Relaxed surfaces of LuSe (R3m)

Miller indices refer to the conventional cell with roughly a = 3.9 Å, c = 20.7 Å. A slab's termination, or an adsorbate's site, needn't be the most stable one. Unless it was free, the lattice is the bulk crystal's, which may come from another functional.

A (01-12) slab (6 Lu and 6 Se atoms), relaxed in RPBE with the first 7 atoms held:
12
Lattice="3.8826 0 0 0 7.505 0 0 0 23.3022" pbc="T T F"
Se 0 1.085 6.369
Lu 1.941 6.666 7.04
Se 0 4.655 7.269
Lu 1.941 2.595 8.01
Se 1.941 0.102 9.579
Lu 0 5.517 10.099
Se 1.941 3.601 10.674
Lu 0 1.615 11.304
Se 0 6.509 12.793
Lu 1.941 4.437 13.236
Lu 1.941 0.689 14.021
Se 0 2.706 14.284

A (01-12) slab with N added as an adsorbate (12 Lu, 1 N and 12 Se atoms), relaxed in RPBE with the first 14 atoms held:
25
Lattice="-7.7652 0 0 -3.8826 -7.505 0 0 0 23.3022" pbc="T T F"
Se -7.765 -4.801 6.549
Se -3.883 -4.801 6.549
Lu -9.707 -6.81 6.828
Lu -5.824 -6.81 6.828
Lu -5.824 -3.059 7.57
Lu -1.941 -3.059 7.57
Se -7.765 -0.993 8.027
Se -3.883 -0.993 8.027
Lu -7.765 -5.902 9.579
Lu -3.883 -5.902 9.579
Se -9.707 -3.904 10.128
Se -5.824 -3.904 10.128
Lu -7.765 -1.988 10.703
Lu -3.883 -1.988 10.703
Se -9.706 -7.414 11.172
Se -5.824 -7.414 11.172
Lu -9.503 -4.916 12.798
Lu -6.027 -4.916 12.798
Se -3.883 -2.769 13.435
Se -7.765 -2.667 13.544
N -7.765 -6.414 13.633
Lu -5.612 -0.548 13.895
Lu -2.153 -0.548 13.895
Se -3.883 -6.249 14.325
Se -7.765 -6.881 15.682

A (01-12) slab with N added as an adsorbate (12 Lu, 1 N and 12 Se atoms), relaxed in RPBE with the first 14 atoms held:
25
Lattice="-7.7652 0 0 -3.8826 -7.505 0 0 0 23.3022" pbc="T T F"
Se -7.765 -4.801 6.549
Se -3.883 -4.801 6.549
Lu -9.707 -6.81 6.828
Lu -5.824 -6.81 6.828
Lu -5.824 -3.059 7.57
Lu -1.941 -3.059 7.57
Se -7.765 -0.993 8.027
Se -3.883 -0.993 8.027
Lu -7.765 -5.902 9.579
Lu -3.883 -5.902 9.579
Se -9.707 -3.904 10.128
Se -5.824 -3.904 10.128
Lu -7.765 -1.988 10.703
Lu -3.883 -1.988 10.703
Se -9.74 -7.415 11.254
Se -5.791 -7.415 11.254
Lu -9.662 -4.902 12.768
Lu -5.869 -4.902 12.768
Se -7.766 -2.903 13.38
Se -3.883 -2.751 13.481
Lu -5.949 -0.735 13.969
Lu -1.817 -0.735 13.969
Se -7.766 -6.359 14.46
Se -3.883 -5.86 14.569
N -7.766 -0.264 14.966

A (01-12) slab with N added as an adsorbate (12 Lu, 1 N and 12 Se atoms), relaxed in RPBE with the first 14 atoms held:
25
Lattice="-7.7652 0 0 -3.8826 -7.505 0 0 0 23.3022" pbc="T T F"
Se -7.765 -6.42 6.369
Se -3.883 -6.42 6.369
Lu -5.824 -0.839 7.04
Lu -1.941 -0.839 7.04
Se -7.765 -2.85 7.269
Se -3.883 -2.85 7.269
Lu -9.707 -4.91 8.01
Lu -5.824 -4.91 8.01
Se -9.707 -7.403 9.579
Se -5.824 -7.403 9.579
Lu -7.765 -1.988 10.099
Lu -3.883 -1.988 10.099
Se -9.707 -3.904 10.674
Se -5.824 -3.904 10.674
Lu -7.701 -5.913 11.178
Lu -4 -5.945 11.286
Se -7.991 -1.14 12.796
N -3.535 -5.179 13.317
Lu -2.251 -3.469 13.317
Lu -2.699 -0.123 13.819
Se -8.131 -5.25 14.206
Lu -5.375 -4.525 14.186
Lu -10.53 -6.836 14.395
Se -4.161 -2.132 14.948
Se -4.985 -6.594 15.955

A (01-12) slab with N added as an adsorbate (12 Lu, 1 N and 12 Se atoms), relaxed in RPBE with the first 14 atoms held:
25
Lattice="-7.7652 0 0 -3.8826 -7.505 0 0 0 23.3022" pbc="T T F"
Se -7.765 -4.801 6.549
Se -3.883 -4.801 6.549
Lu -9.707 -6.81 6.828
Lu -5.824 -6.81 6.828
Lu -5.824 -3.059 7.57
Lu -1.941 -3.059 7.57
Se -7.765 -0.993 8.027
Se -3.883 -0.993 8.027
Lu -7.765 -5.902 9.579
Lu -3.883 -5.902 9.579
Se -9.707 -3.904 10.128
Se -5.824 -3.904 10.128
Lu -7.765 -1.988 10.703
Lu -3.883 -1.988 10.703
Se -1.964 -0.075 10.914
Se -9.593 -7.431 11.253
N -4.227 -5.559 12.463
Lu -5.759 -4.159 12.879
Lu -10.09 -4.937 13.042
Se -7.653 -2.232 13.548
Lu -4.972 -7.208 13.601
Se -3.566 -2.517 13.629
Lu -5.357 -0.559 13.995
Se -7.367 -5.963 14.292
Se -10.8 -6.407 15.424

A (01-12) slab (12 Lu and 12 Se atoms), relaxed in RPBE with the first 14 atoms held:
24
Lattice="-7.7652 0 0 -3.8826 -7.505 0 0 0 23.3022" pbc="T T F"
Se -7.765 -4.801 6.549
Se -3.883 -4.801 6.549
Lu -9.707 -6.81 6.828
Lu -5.824 -6.81 6.828
Lu -5.824 -3.059 7.57
Lu -1.941 -3.059 7.57
Se -7.765 -0.993 8.027
Se -3.883 -0.993 8.027
Lu -7.765 -5.902 9.579
Lu -3.883 -5.902 9.579
Se -9.707 -3.904 10.128
Se -5.824 -3.904 10.128
Lu -7.765 -1.988 10.703
Lu -3.883 -1.988 10.703
Se -9.705 -7.414 11.178
Se -5.822 -7.413 11.179
Lu -9.7 -4.914 12.779
Lu -5.818 -4.915 12.782
Se -7.76 -2.855 13.528
Se -3.875 -2.854 13.53
Lu -5.818 -0.843 13.734
Lu -1.935 -0.84 13.735
Se -7.76 -6.426 14.409
Se -3.874 -6.424 14.411
